Relaxed structures: Fm-3m GeTe(100) on P42/nmc ZrO2(001)

4 cells of GeTe(100) on 5 of ZrO2(001), with [01-1] along [120]; the film is strained by −4.4% and −4.4% in the plane and −0.3% along its normal. The learned potential PET-MAD placed the film on the substrate, for up to three pairs of terminations. DFT then relaxed up to 6 Å on each side of the interface, with the rest of the substrate held and the rest of the film rigid, and the same atoms of each slab alone.

The interface (32 Ge, 70 O, 32 Te and 35 Zr atoms), relaxed in r2SCAN+rVV10:
169
Lattice="3.5958 7.1917 0 -7.1917 3.5958 0 0 0 56" pbc="T T F"
O -5.412 3.603 7.388
O -1.817 3.603 7.388
O 1.779 3.603 7.388
O -1.817 7.199 7.388
O 1.779 7.199 7.388
Zr -1.815 1.804 8.335
Zr -5.41 5.4 8.335
Zr -1.815 5.4 8.335
Zr 1.781 5.4 8.335
Zr -1.815 8.995 8.335
O -3.612 1.808 9.273
O -0.016 1.808 9.273
O -3.612 5.404 9.273
O -0.016 5.404 9.273
O -3.612 9 9.273
O -5.41 3.605 10.005
O -1.815 3.605 10.005
O 1.781 3.605 10.005
O -1.815 7.201 10.005
O 1.781 7.201 10.005
Zr -3.615 3.597 10.975
Zr -0.019 3.597 10.975
Zr -3.615 7.193 10.975
Zr -0.019 7.193 10.975
Zr 3.577 7.193 10.975
O -0.006 1.799 11.98
O -3.602 5.395 11.98
O -0.006 5.395 11.98
O -3.602 8.991 11.98
O -0.006 8.991 11.98
O -5.395 3.596 12.585
O -1.799 3.596 12.585
O 1.796 3.596 12.585
O -1.8 7.192 12.585
O 1.796 7.192 12.585
Zr -1.798 1.798 13.594
Zr -5.394 5.394 13.594
Zr -1.798 5.394 13.594
Zr 1.798 5.394 13.594
Zr -1.798 8.99 13.594
O -3.596 1.798 14.635
O 0 1.798 14.635
O -3.596 5.394 14.635
O 0 5.394 14.635
O -3.596 8.99 14.635
O -5.394 3.596 15.154
O -1.798 3.596 15.154
O 1.798 3.596 15.154
O -1.798 7.192 15.154
O 1.798 7.192 15.154
Zr 0 0 16.195
Zr -3.596 3.596 16.195
Zr 0 3.596 16.195
Zr -3.596 7.192 16.195
Zr 0 7.192 16.195
O -3.596 1.798 17.236
O 0 1.798 17.236
O -3.596 5.394 17.236
O 0 5.394 17.236
O -3.596 8.99 17.236
O -5.394 3.596 17.755
O -1.798 3.596 17.755
O 1.798 3.596 17.755
O -1.798 7.192 17.755
O 1.798 7.192 17.755
Zr -1.798 1.798 18.796
Zr -5.394 5.394 18.796
Zr -1.798 5.394 18.796
Zr 1.798 5.394 18.796
Zr -1.798 8.99 18.796
O -3.597 1.802 19.829
O -0.002 1.802 19.812
O -3.598 5.409 19.803
O 0 5.386 19.81
O -3.597 8.99 19.805
O -5.403 3.607 20.405
O -1.818 3.603 20.401
O 1.786 3.602 20.395
O -1.8 7.199 20.399
O 1.785 7.195 20.421
Zr 0.002 0.029 21.406
Zr -3.602 3.599 21.429
Zr -0.01 3.608 21.393
Zr -3.592 7.22 21.389
Zr -0.006 7.223 21.436
O -0.155 1.811 22.382
O -3.651 5.421 22.369
O -0.109 5.398 22.382
O -3.616 9.022 22.37
O -0.087 9.008 22.435
O -1.917 3.577 23.108
O 1.689 3.614 23.072
O -5.459 3.652 23.121
O -1.905 7.249 23.096
O 1.627 7.181 23.152
Zr -1.839 1.786 24.045
Zr -1.921 5.415 23.974
Zr -2.004 9.047 24.026
Zr 1.591 5.361 24.106
Zr -5.443 5.463 24.1
O -0.08 1.647 24.942
O -3.752 9.177 24.928
O -3.627 5.428 24.973
O -0.218 5.402 24.982
O -0.128 9.021 25.12
Ge 1.662 3.638 26.795
Ge -0.137 9.041 27.119
Te -0.977 2.824 27.661
Te -4.686 4.664 27.742
Te 0.818 6.291 27.729
Te -2.912 8.124 27.685
Ge -0.145 0.079 27.991
Ge -1.943 5.47 27.983
Ge -1.057 2.785 30.608
Ge -4.662 4.606 30.646
Ge 0.762 6.381 30.638
Ge -2.864 8.162 30.607
Te -0.145 0.087 30.704
Te -1.943 5.479 30.69
Te -3.745 1.884 30.784
Te 1.647 3.682 30.84
Ge -0.151 0.09 33.72
Ge -3.747 1.888 33.72
Te -1.05 2.787 33.72
Ge 1.647 3.686 33.72
Te -4.646 4.585 33.72
Ge -1.949 5.484 33.72
Te 0.748 6.382 33.72
Te -2.848 8.18 33.72
Te -0.151 0.09 36.683
Te -3.747 1.888 36.683
Ge -1.05 2.787 36.683
Te 1.647 3.686 36.683
Ge -4.646 4.585 36.683
Te -1.949 5.484 36.683
Ge 0.748 6.382 36.683
Ge -2.848 8.18 36.683
Ge -0.151 0.09 39.647
Ge -3.747 1.888 39.647
Te -1.05 2.787 39.647
Ge 1.647 3.686 39.647
Te -4.646 4.585 39.647
Ge -1.949 5.484 39.647
Te 0.748 6.382 39.647
Te -2.848 8.18 39.647
Te -0.151 0.09 42.61
Te -3.747 1.888 42.61
Ge -1.05 2.787 42.61
Te 1.647 3.686 42.61
Ge -4.646 4.585 42.61
Te -1.949 5.484 42.61
Ge 0.748 6.382 42.61
Ge -2.848 8.18 42.61
Te -1.023 2.778 45.579
Te -4.619 4.576 45.579
Te 0.775 6.374 45.579
Te -2.821 8.172 45.579
Ge -0.189 0.1 45.743
Ge -3.785 1.898 45.743
Ge 1.609 3.696 45.743
Ge -1.987 5.494 45.743
Ge -1.155 2.831 48.356
Ge -4.751 4.629 48.356
Ge 0.642 6.427 48.356
Ge -2.953 8.225 48.356
Te -0.106 0.075 48.624
Te -3.702 1.873 48.624
Te 1.692 3.671 48.624
Te -1.904 5.469 48.624

The strained slab of Fm-3m GeTe(100) alone (32 Ge and 32 Te atoms), relaxed in r2SCAN+rVV10:
64
Lattice="3.5958 7.1917 0 -7.1917 3.5958 0 0 0 34.56" pbc="T T F"
Te -1.048 2.816 6.74
Te -4.642 4.615 6.74
Te 0.751 6.413 6.74
Te -2.846 8.21 6.74
Ge -0.163 0.126 7.125
Ge -3.759 1.923 7.124
Ge 1.634 3.722 7.125
Ge -1.959 5.519 7.124
Ge -1.048 2.812 9.648
Ge -4.643 4.61 9.649
Ge 0.751 6.408 9.649
Ge -2.845 8.206 9.648
Te -0.133 0.109 9.889
Te -3.73 1.907 9.888
Te 1.665 3.704 9.888
Te -1.931 5.503 9.888
Ge -0.142 0.114 12.838
Ge -3.737 1.912 12.838
Te -1.041 2.811 12.838
Ge 1.656 3.71 12.838
Te -4.636 4.609 12.838
Ge -1.94 5.508 12.838
Te 0.757 6.407 12.838
Te -2.839 8.205 12.838
Te -0.142 0.114 15.802
Te -3.737 1.912 15.802
Ge -1.041 2.811 15.802
Te 1.656 3.71 15.802
Ge -4.636 4.609 15.802
Te -1.94 5.508 15.802
Ge 0.757 6.407 15.802
Ge -2.839 8.205 15.802
Ge -0.142 0.114 18.765
Ge -3.737 1.912 18.765
Te -1.041 2.811 18.765
Ge 1.656 3.71 18.765
Te -4.636 4.609 18.765
Ge -1.94 5.508 18.765
Te 0.757 6.407 18.765
Te -2.839 8.205 18.765
Te -0.142 0.114 21.728
Te -3.737 1.912 21.728
Ge -1.041 2.811 21.728
Te 1.656 3.71 21.728
Ge -4.636 4.609 21.728
Te -1.94 5.508 21.728
Ge 0.757 6.407 21.728
Ge -2.839 8.205 21.728
Te -1.014 2.803 24.697
Te -4.61 4.601 24.697
Te 0.784 6.399 24.697
Te -2.812 8.197 24.697
Ge -0.179 0.125 24.861
Ge -3.775 1.923 24.861
Ge 1.618 3.721 24.861
Ge -1.977 5.519 24.861
Ge -1.146 2.856 27.474
Ge -4.742 4.654 27.474
Ge 0.652 6.452 27.474
Ge -2.944 8.25 27.474
Te -0.097 0.1 27.742
Te -3.693 1.898 27.742
Te 1.701 3.695 27.742
Te -1.895 5.493 27.742
